Relaxed point defects in In3SbS6 (P21/m)

Each is one defect in a periodic cell, named by the atoms that it adds and removes. Nearby atoms may have rearranged, and its site needn't be the most stable one. Unless it was free, the lattice is the bulk crystal's, which may come from another functional.

S in place of one Sb atom (In18S37Sb5, charge +1), loosely relaxed in r2SCAN+rVV10:
60
Lattice="10.6563 0 -0.3188 0 11.5802 0 5.4291 0 11.0072" pbc="T T T"
Sb 3.893 4.823 0.766
S 6.428 4.794 0.814
Sb 3.885 8.626 0.793
S 6.424 8.716 0.826
S 6.431 0.954 0.856
S 1.336 2.922 0.876
S 1.342 6.766 0.857
S 1.338 10.604 0.874
In 10.37 0.962 1.19
In 10.3 4.818 1.183
In 10.3 8.704 1.178
S 4.434 0.957 1.321
S 9.259 2.885 2.504
S 9.232 6.761 2.5
S 9.259 10.628 2.51
S 4.31 2.657 2.598
S 4.298 10.871 2.612
S 4.243 6.766 2.694
In 6.768 6.763 2.923
In 6.889 2.902 3.109
In 6.879 10.607 3.089
S 12.367 4.781 3.925
S 12.37 8.737 3.921
S 12.373 0.969 3.967
S 6.536 4.841 4.635
S 6.542 8.678 4.64
S 6.625 0.962 4.71
In 4.173 0.962 5.213
In 4.124 4.868 5.207
In 4.127 8.632 5.193
In 11.815 6.761 5.38
In 11.869 2.87 5.518
In 11.878 10.644 5.523
S 9.434 2.885 6.025
S 9.443 10.611 6.016
S 9.439 6.76 6.091
S 3.68 2.908 6.71
S 3.591 6.756 6.721
S 3.685 10.595 6.707
In 9.239 0.946 7.706
In 9.262 4.758 7.701
In 9.269 8.751 7.716
S 11.777 0.965 7.922
S 11.824 4.878 7.972
S 11.833 8.637 7.961
S 6.811 0.97 8.181
S 6.826 4.829 8.191
S 6.826 8.69 8.191
In 5.806 2.891 9.54
In 5.814 6.764 9.519
In 5.809 10.634 9.54
Sb 12.14 2.984 9.671
Sb 12.126 10.538 9.672
S 9.642 2.956 9.838
S 14.755 4.847 9.838
Sb 12.283 6.762 9.821
S 14.757 8.675 9.834
S 9.637 10.564 9.825
S 14.752 0.977 9.875
S 9.688 6.758 9.955

S in place of one In atom (In17S37Sb6, charge +1), loosely relaxed in r2SCAN+rVV10:
60
Lattice="10.6563 0 -0.3188 0 11.5802 0 5.4291 0 11.0072" pbc="T T T"
S 6.41 4.868 0.728
S 6.406 8.642 0.721
S 6.4 0.964 0.791
S 1.286 2.898 0.79
S 1.281 6.757 0.845
S 1.291 10.609 0.788
Sb 3.865 0.963 0.871
Sb 3.867 4.798 0.913
Sb 3.858 8.714 0.914
In 10.251 0.963 1.09
In 10.24 4.817 1.129
In 10.236 8.689 1.123
S 9.227 2.882 2.477
S 9.205 6.756 2.456
S 9.229 10.625 2.474
S 4.264 2.927 2.691
S 4.276 6.755 2.737
S 4.269 10.59 2.685
In 6.797 2.878 2.98
In 6.802 10.626 2.985
In 6.809 6.751 3.066
S 12.32 4.741 4.098
S 12.331 8.772 4.099
S 12.421 0.962 4.151
S 6.623 0.962 4.61
S 6.648 4.791 4.644
S 6.653 8.713 4.647
In 4.186 4.819 5.145
In 4.193 8.676 5.158
In 4.233 0.962 5.256
In 11.908 6.757 5.552
In 12.02 2.862 5.784
In 12.019 10.647 5.786
S 9.457 6.756 6.066
S 9.372 2.573 6.207
S 9.372 10.935 6.219
S 3.736 6.745 6.707
S 3.899 2.918 6.785
S 3.903 10.585 6.783
S 9.364 0.971 7.595
In 9.253 4.847 7.802
In 9.256 8.66 7.805
S 11.86 0.972 7.882
S 11.78 4.721 7.886
S 11.782 8.787 7.889
S 6.944 0.971 8.036
S 6.814 4.85 8.13
S 6.818 8.663 8.134
In 5.813 2.893 9.394
In 5.822 10.628 9.391
In 5.753 6.756 9.492
S 14.816 0.964 9.693
Sb 12.149 2.926 9.784
S 14.729 4.821 9.783
S 9.642 6.758 9.816
Sb 12.174 6.77 9.815
S 14.729 8.689 9.778
Sb 12.15 10.609 9.794
S 9.637 2.919 9.898
S 9.639 10.604 9.904

Sb in place of one S atom (In18S35Sb7, charge -1), loosely relaxed in r2SCAN+rVV10:
60
Lattice="10.6563 0 -0.3188 0 11.5802 0 5.4291 0 11.0072" pbc="T T T"
Sb 3.962 0.965 0.905
S 6.459 0.958 0.865
S 1.371 2.915 0.896
Sb 3.941 4.803 0.914
S 1.362 6.755 0.911
Sb 3.94 8.703 0.925
S 1.373 10.594 0.896
S 6.441 4.894 0.975
S 6.44 8.618 0.974
In 10.389 0.964 1.273
In 10.342 4.846 1.269
In 10.347 8.663 1.271
S 9.224 2.896 2.462
S 9.236 6.758 2.545
S 9.225 10.614 2.466
S 4.266 2.854 2.771
S 4.267 10.654 2.773
S 4.224 6.757 2.9
In 6.814 2.91 3.046
In 6.814 10.585 3.047
In 6.786 6.75 3.06
S 12.207 0.97 3.742
S 12.194 4.826 3.863
S 12.206 8.684 3.85
S 6.633 0.959 4.667
S 6.622 4.812 4.707
S 6.624 8.684 4.716
In 4.121 0.961 4.948
In 4.109 4.873 4.948
In 4.117 8.634 4.952
In 11.807 10.656 5.337
In 11.821 2.854 5.364
In 11.836 6.76 5.421
S 9.368 3.034 5.916
S 9.372 10.484 5.925
S 9.464 6.764 6.119
S 3.661 2.914 6.486
S 3.638 10.587 6.482
S 3.608 6.753 6.588
In 9.105 0.975 7.422
In 9.334 4.8 7.727
In 9.342 8.717 7.742
Sb 11.829 0.962 7.829
S 11.857 4.841 8.048
S 11.863 8.651 8.046
S 6.786 0.967 8.193
S 6.907 4.826 8.262
S 6.91 8.69 8.261
In 5.834 2.909 9.575
In 5.859 6.759 9.574
In 5.838 10.609 9.577
Sb 12.26 2.926 9.833
Sb 12.214 6.74 9.841
Sb 12.258 10.561 9.825
S 14.827 0.968 9.907
S 14.821 4.84 9.873
S 14.826 8.675 9.876
S 9.718 2.994 10.002
S 9.693 6.755 9.978
S 9.721 10.514 10

Sb in place of one In atom (In17S36Sb7, charge +2), relaxed in r2SCAN+rVV10:
60
Lattice="10.6563 0 -0.3188 0 11.5802 0 5.4291 0 11.0072" pbc="T T T"
S 6.382 4.81 0.715
S 6.385 8.694 0.715
S 6.424 0.962 0.8
S 1.294 6.759 0.841
Sb 3.9 0.967 0.932
S 1.299 2.908 0.878
Sb 3.85 4.848 0.913
Sb 3.85 8.661 0.911
S 1.301 10.607 0.881
In 10.263 0.965 1.164
In 10.247 4.822 1.182
In 10.247 8.69 1.177
S 9.21 2.89 2.503
S 9.214 6.757 2.488
S 9.21 10.62 2.502
S 4.277 6.757 2.631
S 4.242 2.92 2.679
S 4.242 10.597 2.674
In 6.776 2.858 2.979
In 6.777 10.646 2.983
In 6.821 6.753 3.06
S 12.367 0.965 4.01
S 12.393 4.814 4.038
S 12.398 8.698 4.034
S 6.586 0.961 4.65
S 6.603 4.802 4.628
S 6.602 8.703 4.63
In 4.165 0.961 5.165
In 4.196 4.805 5.251
In 4.196 8.693 5.259
In 11.943 2.883 5.591
In 11.921 6.758 5.562
In 11.944 10.625 5.588
S 9.457 6.756 6.015
S 9.426 2.772 6.108
S 9.431 10.745 6.118
S 3.766 2.866 6.758
S 3.739 6.747 6.768
S 3.768 10.637 6.76
In 9.253 4.857 7.702
In 9.258 8.653 7.707
Sb 9.432 0.972 7.85
S 11.907 0.961 7.879
S 11.8 4.795 7.921
S 11.803 8.712 7.92
S 6.813 4.827 8.146
S 6.995 0.966 8.222
S 6.817 8.688 8.151
In 5.822 2.957 9.526
In 5.768 6.758 9.483
In 5.823 10.564 9.529
S 14.863 0.972 9.718
Sb 12.148 6.759 9.732
S 9.666 2.839 9.776
Sb 12.221 2.985 9.795
S 14.73 4.828 9.83
S 9.627 6.756 9.821
S 14.731 8.687 9.827
Sb 12.227 10.529 9.803
S 9.671 10.68 9.775

Sb in place of one In atom (In17S36Sb7, charge +1, atomic moments summing to 0.7 μB), relaxed in r2SCAN+rVV10:
60
Lattice="10.6563 0 -0.3188 0 11.5802 0 5.4291 0 11.0072" pbc="T T T"
S 6.414 0.964 0.798
S 1.295 2.899 0.844
S 6.407 4.827 0.757
S 1.294 6.757 0.844
S 6.404 8.681 0.756
S 1.301 10.612 0.848
Sb 3.891 0.966 0.931
Sb 3.874 4.834 0.909
Sb 3.873 8.68 0.915
In 10.269 0.962 1.176
In 10.253 4.823 1.159
In 10.258 8.687 1.16
S 9.225 2.899 2.499
S 9.212 6.758 2.473
S 9.222 10.61 2.498
S 4.251 2.911 2.699
S 4.273 6.758 2.687
S 4.253 10.607 2.698
In 6.788 2.878 2.974
In 6.808 6.755 3.035
In 6.79 10.623 2.98
S 12.386 0.965 4.035
S 12.388 4.812 4.043
S 12.392 8.701 4.044
S 6.612 0.961 4.625
S 6.62 4.807 4.634
S 6.631 8.699 4.641
In 4.193 0.96 5.175
In 4.2 4.818 5.21
In 4.206 8.679 5.21
In 11.958 2.886 5.616
In 11.925 6.756 5.576
In 11.958 10.623 5.617
S 9.461 6.761 6.021
S 9.445 2.825 6.058
S 9.446 10.693 6.062
S 3.793 2.883 6.747
S 3.795 10.615 6.746
S 3.751 6.75 6.751
In 9.26 4.851 7.695
In 9.264 8.668 7.703
Sb 9.36 0.969 7.786
S 11.943 0.965 7.897
S 11.802 4.798 7.932
S 11.806 8.71 7.931
S 6.799 0.964 8.125
S 6.83 4.825 8.166
S 6.832 8.689 8.17
In 5.776 2.914 9.491
In 5.782 6.757 9.483
In 5.774 10.601 9.496
S 14.772 0.971 9.804
Sb 12.195 2.944 9.791
S 14.736 4.831 9.81
S 9.64 6.76 9.844
Sb 12.158 6.758 9.761
S 14.738 8.682 9.811
Sb 12.195 10.569 9.798
S 9.653 2.906 9.852
S 9.656 10.613 9.854

In in place of one S atom (In19S35Sb6, charge +1), loosely relaxed in r2SCAN+rVV10:
60
Lattice="10.6563 0 -0.3188 0 11.5802 0 5.4291 0 11.0072" pbc="T T T"
S 1.338 2.806 0.737
S 6.384 4.593 0.75
S 1.359 6.517 0.841
S 6.461 0.859 0.868
Sb 3.922 1.005 0.855
Sb 3.798 4.945 0.912
S 1.362 10.421 0.928
Sb 3.928 8.807 0.955
S 6.472 8.517 1.074
In 10.253 4.707 1.189
In 10.496 0.927 1.303
In 10.39 8.485 1.276
S 9.223 2.813 2.461
S 9.264 6.642 2.552
S 9.268 10.526 2.558
S 4.286 2.77 2.768
S 4.194 6.508 2.783
S 4.193 10.621 2.822
In 6.738 10.642 3.038
In 6.828 2.955 3.063
In 6.807 6.876 3.122
S 12.225 1.124 3.699
S 12.257 8.579 3.855
S 12.241 4.785 4.155
In 11.091 10.672 4.407
S 6.736 0.982 4.674
S 6.675 4.886 4.652
S 6.518 8.775 4.76
In 4.202 1.127 4.979
In 4.151 4.953 5.019
In 4.02 8.931 5.16
In 11.91 2.839 5.732
In 11.899 6.795 5.651
S 9.324 3.22 5.835
S 9.44 7.023 6.093
S 3.933 3.012 6.6
S 3.739 6.885 6.613
S 3.587 10.901 6.64
S 9.917 10.914 6.581
In 8.77 1.438 7.365
In 12.242 0.627 7.532
In 9.247 5.03 7.608
S 11.781 4.852 8.008
In 9.417 8.749 7.984
S 6.558 0.9 8.14
S 11.959 8.572 8.062
S 6.858 4.815 8.188
S 6.926 8.692 8.21
In 5.71 2.855 9.446
In 5.876 6.71 9.479
S 9.716 2.532 9.618
In 5.816 10.475 9.597
Sb 12.23 3.096 9.784
S 14.719 4.665 9.811
Sb 12.273 6.875 9.851
S 14.829 8.474 9.921
S 14.776 0.702 10.003
S 9.702 6.731 9.985
Sb 12.43 10.749 9.965
S 9.765 10.459 10.054

In in place of one S atom (In19S35Sb6, charge +3), relaxed in r2SCAN+rVV10:
60
Lattice="10.6563 0 -0.3188 0 11.5802 0 5.4291 0 11.0072" pbc="T T T"
S 6.416 4.756 0.831
S 6.413 8.739 0.834
Sb 3.965 0.96 0.931
S 6.475 0.959 0.885
S 1.335 2.908 0.892
Sb 3.861 4.871 0.909
S 1.303 6.75 0.868
Sb 3.856 8.653 0.91
S 1.333 10.595 0.894
In 10.267 4.805 1.193
In 10.269 8.694 1.192
In 10.396 0.965 1.353
S 9.192 6.751 2.462
S 9.237 2.913 2.572
S 9.235 10.595 2.564
S 4.424 6.758 2.693
S 4.278 2.902 2.772
S 4.277 10.601 2.773
In 6.817 2.837 3.102
In 6.816 10.669 3.113
In 6.936 6.761 3.384
S 12.171 0.974 3.617
S 12.298 4.93 3.802
S 12.29 8.576 3.794
In 4.084 0.976 4.811
S 6.591 0.965 4.778
S 6.568 4.745 4.794
S 6.575 8.767 4.806
In 11.628 2.928 5.048
In 4.082 4.843 5.016
In 11.615 10.586 5.01
In 4.081 8.667 5.052
In 11.825 6.76 5.491
S 9.416 6.75 6.041
S 9.46 2.813 6.157
S 9.468 10.706 6.158
S 3.362 2.789 6.495
S 3.353 10.737 6.473
S 3.606 6.743 6.616
In 9.279 4.833 7.716
In 9.288 8.678 7.702
In 9.339 0.969 7.892
In 13.023 0.965 7.908
S 11.811 8.634 8.048
S 11.804 4.863 8.05
S 6.871 0.96 8.192
S 6.857 4.826 8.216
S 6.872 8.674 8.227
In 5.913 2.887 9.549
In 5.815 6.751 9.521
In 5.915 10.617 9.547
S 14.859 0.958 9.837
S 14.76 4.77 9.834
Sb 12.219 6.758 9.752
S 14.768 8.727 9.825
S 9.692 2.824 9.863
S 9.693 10.68 9.869
Sb 12.206 3.122 9.974
S 9.672 6.75 9.97
Sb 12.203 10.398 9.993

In in place of one S atom (In19S35Sb6, charge +5), relaxed in r2SCAN+rVV10:
60
Lattice="10.6563 0 -0.3188 0 11.5802 0 5.4291 0 11.0072" pbc="T T T"
S 6.393 4.721 0.827
S 1.319 6.759 0.817
S 6.392 8.781 0.822
Sb 3.989 0.956 0.865
Sb 3.811 4.866 0.943
Sb 3.805 8.62 0.943
S 6.483 0.96 1.027
S 1.313 2.995 1.008
S 1.309 10.514 0.997
In 10.426 0.962 1.249
In 10.279 8.598 1.248
In 10.287 4.913 1.258
S 9.149 2.924 2.524
S 9.15 10.586 2.526
S 4.325 6.749 2.648
S 9.252 6.757 2.644
S 4.113 10.604 2.749
S 4.123 2.918 2.76
In 6.655 2.949 2.994
In 6.647 10.557 2.983
In 6.848 6.755 3.252
S 11.868 0.962 3.709
S 12.348 4.877 3.989
S 12.364 8.639 4.002
In 10.802 3.057 4.513
In 10.803 10.447 4.516
In 3.654 0.954 4.585
S 6.425 0.962 4.589
S 6.58 4.781 4.737
S 6.577 8.732 4.731
In 4.15 4.706 5.343
In 4.164 8.789 5.395
In 11.818 6.759 5.582
S 9.396 6.749 6.137
S 9.165 2.826 6.276
S 9.163 10.683 6.271
S 3.69 2.63 6.62
S 3.706 10.885 6.633
S 3.625 6.74 6.732
In 5.581 0.984 6.901
In 9.251 4.855 7.829
In 9.251 8.651 7.816
In 9.495 0.963 7.901
S 11.827 4.822 8.029
S 11.829 8.682 8.02
S 6.77 4.775 8.219
S 6.769 8.726 8.22
S 7.116 0.964 8.742
In 5.78 6.752 9.458
In 5.761 3.034 9.741
Sb 12.156 6.754 9.672
In 5.757 10.482 9.729
S 9.792 2.79 9.816
S 9.798 10.732 9.811
S 14.851 0.971 9.884
Sb 12.323 3.132 9.928
S 14.678 4.866 9.947
S 9.623 6.76 9.915
S 14.675 8.646 9.935
Sb 12.329 10.375 9.929

In in place of one S atom (In19S35Sb6, charge -1), loosely relaxed in r2SCAN+rVV10:
60
Lattice="10.6563 0 -0.3188 0 11.5802 0 5.4291 0 11.0072" pbc="T T T"
S 1.277 2.881 0.77
S 1.28 10.617 0.764
Sb 3.885 0.958 0.88
S 6.406 0.959 0.868
Sb 3.97 4.819 0.896
S 1.385 6.762 0.94
Sb 3.966 8.683 0.915
S 6.473 4.811 0.969
S 6.472 8.696 0.973
In 10.316 0.962 1.197
In 10.356 4.81 1.219
In 10.351 8.696 1.216
S 9.22 2.889 2.519
S 9.239 6.753 2.475
S 9.225 10.62 2.516
S 4.326 2.838 2.842
S 4.307 6.761 2.848
S 4.327 10.673 2.841
In 6.834 6.751 3.068
In 6.847 2.958 3.167
In 6.851 10.547 3.151
S 12.15 0.97 3.719
S 12.261 4.865 3.741
S 12.261 8.658 3.742
S 6.634 4.848 4.792
S 6.641 8.662 4.779
In 3.988 0.97 4.861
S 6.54 0.959 4.916
In 4.117 4.844 4.948
In 4.121 8.673 4.948
In 11.811 2.936 5.234
In 11.805 10.586 5.228
In 11.872 6.761 5.355
S 9.523 2.964 6
S 9.502 6.757 5.977
S 9.514 10.572 5.993
S 3.512 2.892 6.491
S 3.606 6.758 6.548
S 3.508 10.622 6.486
In 9.378 4.856 7.649
In 9.353 8.669 7.629
In 6.544 0.976 7.674
In 9.335 0.98 7.692
S 11.838 0.962 8.091
S 11.847 4.861 8.057
S 11.821 8.649 8.066
S 6.999 8.569 8.239
S 7.039 4.924 8.303
In 5.645 10.536 9.349
In 5.636 2.972 9.363
In 5.959 6.756 9.595
S 14.813 4.906 9.835
Sb 12.251 6.751 9.812
S 14.811 8.607 9.831
Sb 12.271 2.809 9.894
Sb 12.254 10.672 9.884
S 14.565 0.97 9.999
S 9.688 2.925 10.023
S 9.685 10.585 10.033
S 9.723 6.754 10.055

In in place of one S atom (In19S35Sb6, charge -3), relaxed in r2SCAN+rVV10:
60
Lattice="10.6563 0 -0.3188 0 11.5802 0 5.4291 0 11.0072" pbc="T T T"
S 1.393 2.941 0.839
S 1.392 10.569 0.837
Sb 3.993 0.958 0.899
S 6.479 0.963 0.861
Sb 3.969 4.787 0.9
S 1.362 6.756 0.9
Sb 3.964 8.709 0.918
S 6.453 4.938 1.052
S 6.45 8.576 1.052
In 10.338 4.852 1.246
In 10.334 8.661 1.239
In 10.508 0.967 1.363
S 9.249 10.599 2.442
S 9.25 2.914 2.451
S 9.24 6.761 2.53
S 4.259 2.852 2.782
S 4.256 10.654 2.773
In 6.822 2.933 2.997
S 4.136 6.774 2.967
In 6.738 6.755 3.03
In 6.822 10.562 2.996
S 12.24 0.967 3.69
S 12.203 4.772 3.988
S 12.196 8.746 3.993
S 6.711 0.958 4.591
S 6.64 4.821 4.689
S 6.651 8.685 4.703
In 4.211 0.966 4.928
In 4.122 4.869 4.943
In 4.132 8.628 4.948
In 11.795 2.745 5.475
In 11.871 6.761 5.492
In 11.803 10.775 5.475
S 9.287 3.035 5.886
S 9.305 10.497 5.892
S 9.462 6.758 6.104
S 3.785 2.892 6.481
S 3.789 10.609 6.475
S 3.663 6.749 6.62
In 9.092 0.983 7.559
In 9.349 4.765 7.665
In 9.349 8.756 7.658
In 11.842 0.967 7.758
S 11.863 8.62 8.046
S 6.65 0.963 8.096
S 11.869 4.869 8.052
S 6.942 4.828 8.272
S 6.95 8.685 8.271
In 5.8 2.887 9.529
In 5.885 6.758 9.548
In 5.802 10.628 9.529
Sb 12.306 2.883 9.749
Sb 12.293 10.609 9.736
S 14.838 4.858 9.844
Sb 12.215 6.74 9.844
S 14.841 8.662 9.835
S 14.83 0.973 10.021
S 9.759 2.994 9.989
S 9.705 6.746 9.993
S 9.763 10.517 9.993

In in place of one S atom (In19S35Sb6, charge +2, atomic moments summing to 0.6 μB), relaxed in r2SCAN+rVV10:
60
Lattice="10.6563 0 -0.3188 0 11.5802 0 5.4291 0 11.0072" pbc="T T T"
S 1.37 2.849 0.797
S 6.413 4.584 0.756
S 1.349 6.608 0.848
S 6.456 0.876 0.889
Sb 3.927 0.968 0.944
S 1.316 10.526 0.882
Sb 3.871 4.863 0.957
S 6.444 8.592 1.036
Sb 3.912 8.756 0.958
In 10.408 0.986 1.2
In 10.299 4.749 1.231
In 10.385 8.544 1.209
S 9.267 2.834 2.518
S 9.244 6.71 2.53
S 9.216 10.57 2.536
S 4.292 6.579 2.748
S 4.26 2.82 2.774
S 4.174 10.622 2.817
In 6.824 2.905 2.999
In 6.705 10.627 3.062
In 6.843 6.837 3.182
S 12.308 1.055 3.786
S 12.257 4.854 3.944
S 12.268 8.655 3.864
In 10.951 10.674 4.354
S 6.732 0.977 4.671
S 6.655 4.812 4.668
S 6.513 8.758 4.771
In 4.239 1.051 5.047
In 4.151 4.933 4.984
In 4.016 8.883 5.224
In 11.874 2.91 5.467
In 11.82 6.779 5.501
S 9.414 3.131 5.936
S 9.421 6.941 6.102
S 3.711 2.981 6.574
S 3.618 6.818 6.596
S 9.978 10.881 6.603
S 3.77 10.836 6.757
In 12.414 0.558 7.525
In 8.916 1.359 7.539
In 9.28 4.983 7.718
S 11.817 4.869 8.032
In 9.389 8.683 7.967
S 6.624 0.968 8.117
S 11.933 8.587 8.113
S 6.847 4.823 8.169
S 6.921 8.695 8.232
In 5.766 2.885 9.508
In 5.857 6.718 9.494
In 5.781 10.552 9.525
S 9.706 2.627 9.674
Sb 12.226 3.013 9.77
Sb 12.26 6.782 9.822
S 14.773 0.844 9.911
S 14.746 4.72 9.857
S 14.809 8.574 9.879
S 9.706 6.725 9.99
S 9.724 10.502 10.019
Sb 12.269 10.539 9.985

In in place of one S atom (In19S35Sb6, charge +4, atomic moments summing to 0.6 μB), relaxed in r2SCAN+rVV10:
60
Lattice="10.6563 0 -0.3188 0 11.5802 0 5.4291 0 11.0072" pbc="T T T"
S 6.398 4.714 0.844
S 1.286 6.764 0.809
S 6.398 8.782 0.842
Sb 3.952 0.945 0.889
Sb 3.826 4.831 0.944
Sb 3.815 8.642 0.942
S 6.451 0.958 0.984
S 1.314 3.005 0.998
S 1.311 10.511 0.99
In 10.26 4.915 1.213
In 10.251 8.599 1.204
In 10.448 0.965 1.251
S 9.145 2.928 2.499
S 9.147 10.587 2.5
S 9.219 6.757 2.608
S 4.336 6.761 2.731
S 4.125 2.89 2.799
S 4.117 10.629 2.786
In 6.66 2.974 2.995
In 6.654 10.54 2.985
In 6.83 6.761 3.265
S 11.849 0.961 3.745
S 12.331 4.868 3.996
S 12.342 8.649 4.006
S 6.51 0.965 4.544
In 10.756 3.069 4.52
In 10.754 10.435 4.524
In 3.652 0.955 4.618
S 6.606 4.779 4.758
S 6.617 8.746 4.756
In 4.153 4.711 5.296
In 4.171 8.772 5.327
In 11.821 6.761 5.588
S 9.389 6.751 6.117
S 9.133 2.814 6.282
S 9.141 10.702 6.289
S 3.782 2.63 6.621
S 3.8 10.874 6.62
S 3.632 6.739 6.714
In 5.706 0.978 6.858
In 9.218 4.849 7.795
In 9.222 8.656 7.788
In 9.871 0.971 7.902
S 11.78 4.825 8.035
S 11.786 8.673 8.031
S 6.756 4.794 8.224
S 6.759 8.71 8.228
S 7.25 0.965 8.69
In 5.714 6.753 9.464
In 5.801 2.985 9.705
Sb 12.133 6.75 9.693
In 5.799 10.534 9.694
S 14.873 0.971 9.886
Sb 12.207 3.07 9.906
S 14.666 4.819 9.91
S 14.665 8.696 9.898
Sb 12.216 10.423 9.921
S 9.684 10.607 9.95
S 9.677 2.915 9.952
S 9.609 6.758 9.955

In in place of one S atom (In19S35Sb6, charge -2, atomic moments summing to 0.6 μB), relaxed in r2SCAN+rVV10:
60
Lattice="10.6563 0 -0.3188 0 11.5802 0 5.4291 0 11.0072" pbc="T T T"
Sb 3.987 0.961 0.887
S 6.479 0.966 0.861
S 1.386 2.933 0.865
Sb 3.969 4.798 0.899
S 1.357 6.758 0.907
Sb 3.964 8.697 0.919
S 1.383 10.579 0.862
S 6.447 4.93 1.024
S 6.445 8.589 1.022
In 10.471 0.965 1.344
In 10.334 4.847 1.257
In 10.328 8.665 1.251
S 9.253 2.909 2.487
S 9.237 6.758 2.538
S 9.254 10.602 2.486
S 4.251 2.869 2.769
S 4.253 10.647 2.761
S 4.141 6.767 2.902
In 6.814 2.921 2.989
In 6.744 6.754 3.016
In 6.816 10.572 2.99
S 12.24 0.966 3.699
S 12.199 4.79 3.976
S 12.201 8.728 3.983
S 6.687 0.958 4.603
S 6.623 4.819 4.68
S 6.626 8.684 4.688
In 4.191 0.965 4.921
In 4.114 4.851 4.951
In 4.121 8.641 4.958
In 11.788 2.771 5.433
In 11.81 10.748 5.445
In 11.865 6.76 5.514
S 9.293 3.002 5.953
S 9.325 10.524 5.961
S 9.453 6.758 6.111
S 3.752 2.872 6.503
S 3.766 10.625 6.496
S 3.666 6.746 6.602
In 9.081 0.977 7.499
In 12.002 0.976 7.717
In 9.35 4.793 7.717
In 9.349 8.723 7.715
S 11.875 4.871 8.042
S 11.873 8.623 8.032
S 6.709 0.963 8.157
S 6.931 4.828 8.266
S 6.932 8.684 8.26
In 5.818 2.904 9.556
In 5.879 6.759 9.558
In 5.818 10.61 9.554
Sb 12.291 10.604 9.729
Sb 12.314 2.892 9.753
Sb 12.229 6.742 9.836
S 14.834 8.664 9.85
S 9.763 2.942 9.933
S 14.833 4.856 9.856
S 9.759 10.572 9.932
S 14.833 0.971 9.983
S 9.709 6.754 9.977

In in place of one Sb atom (In19S36Sb5, charge -2), loosely relaxed in r2SCAN+rVV10:
60
Lattice="10.6563 0 -0.3188 0 11.5802 0 5.4291 0 11.0072" pbc="T T T"
S 6.464 0.971 0.779
S 6.423 4.804 0.824
S 6.428 8.701 0.833
In 3.553 0.966 0.886
S 1.284 2.913 0.898
Sb 3.9 4.784 0.926
S 1.336 6.752 0.876
Sb 3.91 8.717 0.924
S 1.294 10.608 0.909
In 10.193 0.967 1.18
In 10.283 4.828 1.195
In 10.302 8.684 1.22
S 9.195 2.892 2.502
S 9.22 6.752 2.482
S 9.193 10.626 2.509
S 4.267 6.761 2.727
S 4.205 3.036 2.829
S 4.212 10.482 2.828
In 6.744 2.901 2.952
In 6.751 10.599 2.973
In 6.811 6.757 3.061
S 12.308 0.973 3.98
S 12.251 4.872 4.003
S 12.241 8.648 3.992
S 6.585 0.968 4.615
S 6.698 4.811 4.657
S 6.705 8.693 4.671
In 4.179 4.793 4.963
In 4.175 8.72 4.955
In 4.136 0.961 5.075
In 11.915 2.926 5.539
In 11.916 10.595 5.532
In 11.94 6.762 5.667
S 9.482 2.896 6.069
S 9.455 6.763 6.092
S 9.486 10.611 6.07
S 3.832 6.756 6.549
S 3.734 2.906 6.633
S 3.734 10.599 6.633
In 9.325 0.963 7.722
In 9.355 4.826 7.751
In 9.352 8.687 7.762
S 11.924 4.868 7.923
S 11.923 8.646 7.923
S 11.858 0.961 7.993
S 6.892 0.965 8.216
S 6.883 4.831 8.205
S 6.875 8.683 8.209
In 5.836 2.915 9.517
In 5.82 6.758 9.522
In 5.839 10.598 9.531
Sb 12.211 6.756 9.712
S 14.808 0.969 9.783
S 9.66 2.977 9.804
S 14.784 4.834 9.822
S 14.791 8.683 9.845
S 9.662 10.537 9.803
Sb 12.165 2.826 9.873
S 9.695 6.764 9.854
Sb 12.164 10.682 9.868

In in place of one Sb atom (In19S36Sb5, charge -1, atomic moments summing to 0.7 μB), relaxed in r2SCAN+rVV10:
60
Lattice="10.6563 0 -0.3188 0 11.5802 0 5.4291 0 11.0072" pbc="T T T"
S 6.411 0.971 0.783
S 6.426 4.801 0.824
S 6.435 8.707 0.833
In 3.681 0.965 0.906
S 1.329 2.847 0.869
Sb 3.916 4.791 0.918
S 1.339 6.756 0.9
Sb 3.927 8.718 0.918
S 1.344 10.677 0.875
In 10.216 0.967 1.159
In 10.31 4.823 1.218
In 10.326 8.69 1.233
S 9.222 2.889 2.494
S 9.219 6.755 2.488
S 9.227 10.626 2.5
S 4.28 6.759 2.724
S 4.216 2.954 2.762
S 4.23 10.561 2.772
In 6.763 2.894 2.947
In 6.775 10.602 2.97
In 6.814 6.753 3.063
S 12.324 0.969 3.975
S 12.264 4.852 3.984
S 12.256 8.668 3.974
S 6.607 0.966 4.61
S 6.646 4.795 4.65
S 6.65 8.701 4.662
In 4.15 4.805 4.991
In 4.146 8.707 4.981
In 4.157 0.962 5.102
In 11.909 2.908 5.529
In 11.909 10.609 5.528
In 11.922 6.762 5.624
S 9.477 2.904 6.062
S 9.457 6.761 6.086
S 9.479 10.611 6.065
S 3.725 2.914 6.642
S 3.784 6.756 6.58
S 3.727 10.592 6.641
In 9.301 0.967 7.702
In 9.328 4.824 7.742
In 9.327 8.691 7.747
S 11.836 0.959 7.986
S 11.878 4.855 7.952
S 11.88 8.661 7.953
S 6.865 0.966 8.183
S 6.878 4.834 8.218
S 6.875 8.682 8.221
In 5.826 2.903 9.507
In 5.824 6.76 9.542
In 5.83 10.614 9.517
Sb 12.208 6.757 9.731
S 14.778 0.969 9.782
Sb 12.168 10.675 9.848
Sb 12.167 2.83 9.852
S 9.648 2.913 9.86
S 14.8 4.821 9.852
S 9.695 6.763 9.878
S 14.807 8.694 9.868
S 9.652 10.599 9.86
